Relaxed structures from a DFT study of the reaction Ga (adatom) + Al (top layer) → Ga (top layer) + Al (adatom) (incorporation of an adatom) on clean AlN(10-10)

They can include metastable forms and reference structures, such as a clean host or a free molecule. Learned potentials proposed many of the starting structures, and made any amorphous part.

A slab (Al48GaH16N48, net moment 1 μB), relaxed in r2SCAN+rVV10 with the first 48 atoms held:
113
Lattice="12.4152 0 0 0 9.9456 0 0 0 22.5" pbc="T T F"
H 0 4.48 6
H 3.104 4.48 6
H 6.208 4.48 6
H 9.311 4.48 6
H 0 9.453 6
H 3.104 9.453 6
H 6.208 9.453 6
H 9.311 9.453 6
H 0 2.213 6.542
H 3.104 2.213 6.542
H 6.208 2.213 6.542
H 9.311 2.213 6.542
H 0 7.186 6.542
H 3.104 7.186 6.542
H 6.208 7.186 6.542
H 9.311 7.186 6.542
Al 0 0 7.501
Al 3.104 0 7.501
Al 6.208 0 7.501
Al 9.311 0 7.501
N 0 1.898 7.501
N 3.104 1.898 7.501
N 6.208 1.898 7.501
N 9.311 1.898 7.501
Al 0 4.973 7.501
Al 3.104 4.973 7.501
Al 6.208 4.973 7.501
Al 9.311 4.973 7.501
N 0 6.871 7.501
N 3.104 6.871 7.501
N 6.208 6.871 7.501
N 9.311 6.871 7.501
Al 1.552 2.486 8.397
Al 4.656 2.486 8.397
Al 7.76 2.486 8.397
Al 10.863 2.486 8.397
N 1.552 4.385 8.397
N 4.656 4.385 8.397
N 7.76 4.385 8.397
N 10.863 4.385 8.397
Al 1.552 7.459 8.397
Al 4.656 7.459 8.397
Al 7.76 7.459 8.397
Al 10.863 7.459 8.397
N 1.552 9.357 8.397
N 4.656 9.357 8.397
N 7.76 9.357 8.397
N 10.863 9.357 8.397
N 1.55 1.874 10.172
N 4.653 1.878 10.182
N 7.761 1.878 10.181
N 10.866 1.877 10.181
Al 1.552 4.944 10.179
Al 4.66 4.94 10.19
Al 7.76 4.936 10.202
Al 10.859 4.941 10.188
N 1.552 6.848 10.175
N 4.649 6.849 10.183
N 7.76 6.846 10.181
N 10.87 6.85 10.183
Al 1.552 9.913 10.195
Al 4.655 9.912 10.198
Al 7.76 9.91 10.198
Al 10.864 9.912 10.197
Al 6.205 7.457 11.048
Al 0.011 2.466 11.059
Al 3.091 2.464 11.059
Al 6.206 2.478 11.05
Al 9.316 2.48 11.051
N 0.004 4.357 11.066
N 3.1 4.355 11.069
N 6.203 4.365 11.1
N 9.315 4.366 11.096
Al 0.013 7.468 11.059
Al 3.09 7.472 11.056
Al 9.315 7.454 11.051
N 0 9.348 11.085
N 3.102 9.349 11.084
N 6.208 9.339 11.086
N 9.312 9.339 11.088
N 3.061 1.845 12.881
N 6.231 1.841 12.878
N 0.009 1.856 12.889
N 9.32 1.854 12.888
Al 12.376 4.939 12.867
Al 3.125 4.953 12.861
N 0.008 6.823 12.878
N 3.088 6.831 12.872
N 6.211 6.827 12.885
N 9.316 6.82 12.89
Al 6.221 4.937 12.966
Al 9.315 4.922 12.971
Al 0.008 9.89 12.962
Al 3.096 9.884 12.966
Al 6.203 9.888 12.964
Al 9.315 9.895 12.96
Al 7.769 2.586 13.539
Al 10.875 2.578 13.539
Al 4.646 7.552 13.532
Al 7.763 7.567 13.531
Al 10.873 7.562 13.533
Ga 4.644 2.612 13.561
Al 1.54 2.492 13.715
N 1.55 4.345 13.667
N 7.762 4.336 13.74
N 10.886 4.337 13.728
Al 1.548 7.526 13.692
N 1.549 9.303 13.725
N 4.653 9.3 13.718
N 7.762 9.315 13.727
N 10.865 9.312 13.722
N 4.632 4.42 13.752
Al 1.546 4.808 15.472
